Relaxed surfaces of NaAsCs2 (Cmcm)

Miller indices refer to the conventional cell with roughly a = 11.0 Å, b = 8.7 Å, c = 6.6 Å. A slab's termination, or an adsorbate's site, needn't be the most stable one. Unless it was free, the lattice is the bulk crystal's, which may come from another functional.

A (111) slab (12 As, 24 Cs and 12 Na atoms), relaxed in r2SCAN+rVV10 with the first 22 atoms held:
48
Lattice="9.6838 0 0 -2.3428 14.1904 0 0 0 30.6674" pbc="T T F"
Cs 1.636 3.966 12.725
Cs 0.465 11.061 12.725
Na 4.343 0.717 12.952
Na 3.172 7.812 12.952
Cs 5.88 4.564 13.18
Cs 4.708 11.659 13.18
Cs -0.546 6.584 14.321
Cs -1.718 13.679 14.321
Na 6.515 1.076 15.334
As 8.676 2.9 15.296
Na 5.344 8.171 15.334
As 7.505 9.995 15.296
As 3.183 6.347 15.371
As 2.012 13.442 15.371
Cs 2.721 2.663 16.347
Cs 1.55 9.758 16.347
Cs 5.979 4.683 17.487
Cs 4.808 11.778 17.487
Na 8.687 1.434 17.715
Na 7.515 8.529 17.715
Cs 0.539 5.281 17.943
Cs -0.632 12.376 17.943
Na 7.438 13.498 7.835
Cs 1.468 3.745 8.629
Cs 0.117 10.164 8.641
Cs 5.78 5.112 8.942
Cs 3.854 12.748 9.395
Na 2.39 0.25 10.263
Na 1.3 7.289 10.361
As 7.496 12.69 10.424
As 4.346 2.232 10.583
As -0.921 5.635 10.646
As 3.038 9.482 10.678
Cs 6.707 8.956 11.19
Cs 8.056 1.962 11.364
Cs 3.803 7.285 19.303
Cs 5.152 0.29 19.477
As 3.097 3.611 20.022
As 6.478 13.955 19.99
As 7.513 7.014 20.085
As 2.02 10.747 20.244
Na 0.875 1.958 20.306
Na -0.215 8.997 20.404
Cs 5.662 10.688 21.272
Cs 6.079 4.134 21.726
Cs 0.707 5.501 22.039
Cs -0.285 13.273 22.026
Na 2.078 9.939 22.832
